Relaxed crystal structures

VMnRuOs (F-43m), relaxed in r2SCAN:
{"group": "F-43m", "cell": {"a": 6.009}, "sites": [["Mn", "4a", 0, 0, 0], ["V", "4b", 0.5, 0.5, 0.5], ["Ru", "4c", 0.25, 0.25, 0.25], ["Os", "4d", 0.75, 0.75, 0.75]]}

VMnRuRh (F-43m), relaxed in r2SCAN:
{"group": "F-43m", "cell": {"a": 6.026}, "sites": [["Mn", "4a", 0, 0, 0], ["V", "4b", 0.5, 0.5, 0.5], ["Ru", "4c", 0.25, 0.25, 0.25], ["Rh", "4d", 0.75, 0.75, 0.75]]}
